Y2Rh3Zn (R-3m)

This crystal was modelled from La2Rh3Zn (R-3m; itself a constructed crystal) by replacing La by Y.

How was it computed?
r2SCAN: meta-GGA DFT (our DFT code), gave the structure
PBEsol: plane-wave DFT (our DFT code), relaxed for itself

Computing times, on virtual CPUs of a shared AMD EPYC server
Method | k-points | One run
r2SCAN (our DFT code) | 8×8×8 | 33 s on 1 CPU
PBEsol (our DFT code) | 8×8×8 | 26 s on 1 CPU
MN15-L (VASP) | 8×8×8 | not given
r2SCAN+SOC (our DFT code) | 8×8×8 | 84 s on 1 CPU
HSEsol (our DFT code) | 7×7×7 | 47 s on 4 CPUs
HSE06 (our DFT code) | 7×7×7 | 45 s on 4 CPUs
PBEsol+DMFT (w2dynamics) | 8×8×8 | not given
One run is the wall time to compute the 6-atom cell from scratch, at fixed geometry with those k-points, plus any analysis of its bands, orbitals and charges, which differs between methods. DMFT's k-points and times are for primitive cells, which can have fewer atoms, and one run covers its bands and all the iterations of its loop.

The plasma energy is the unscreened one, from the bands' slopes on the Fermi surface, which was sampled on a fine grid of its own, and not on the k-mesh. It is not the plasmon's energy, which is shifted by transitions between bands. Among metals that have been measured, Drude fits to optical data mostly come within 10% of such values for simple and noble metals. They are up to about 40% lower for transition metals and their compounds, and lower still for strongly correlated ones. The mean over directions is a root mean square. The resistivity is only the part that phonons cause in a perfect, ordered crystal, by the Boltzmann equation with harmonic phonons and no thermal expansion. In tests, half of 74 compounds measured 1.1 to 2 times r2SCAN's value, or 1.2 to 2.1 times PBEsol's, in part from their defects. A quarter measured more, carbides often several times as much, and a few about a third less than was computed. The mean over directions is the inverse of the mean conductivity, and is near a polycrystal's value.

Where are the atoms?
The crystal is trigonal (R-3m). Its primitive cell in JSON:
{"lattice_angstrom": [[2.7661, 1.597, 3.9841], [-2.7661, 1.597, 3.9841], [0.0, -3.1941, 3.9841]], "species": ["Zn", "Rh", "Rh", "Rh", "Y", "Y"], "fractional": [[0.0, 0.0, 0.0], [0.0, 0.0, 0.5], [0.5, 0.0, 0.0], [0.0, 0.5, 0.0], [0.3698, 0.3698, 0.3698], [0.6302, 0.6302, 0.6302]]}

What is known of its stability?
At 0 K, r2SCAN finds no imaginary vibration in a supercell of 48 atoms.

What does the calculation predict?
Formation energy (eV/atom): r2SCAN gives −0.782, PBEsol gives −0.723
Volume per atom (Å³): r2SCAN gives 17.60, PBEsol gives 17.19
Resistivity from phonons at 300 K (mean over directions), in μΩ cm: r2SCAN gives 30.5, PBEsol gives 30.6
Drude plasma energy (mean over directions), in eV: r2SCAN gives 4.15, PBEsol gives 4.06

It has no band gap in r2SCAN. It has none in HSEsol or HSE06 either. Dynamical mean-field theory (PBEsol+DMFT in w2dynamics; U = 4.5 eV and J = 0.67 eV on Rh d) describes the paramagnet at 600 K. Such results depend on U and J. The paramagnet is a Fermi liquid. It has a mass enhancement of 1.1 and no large unscreened d moment.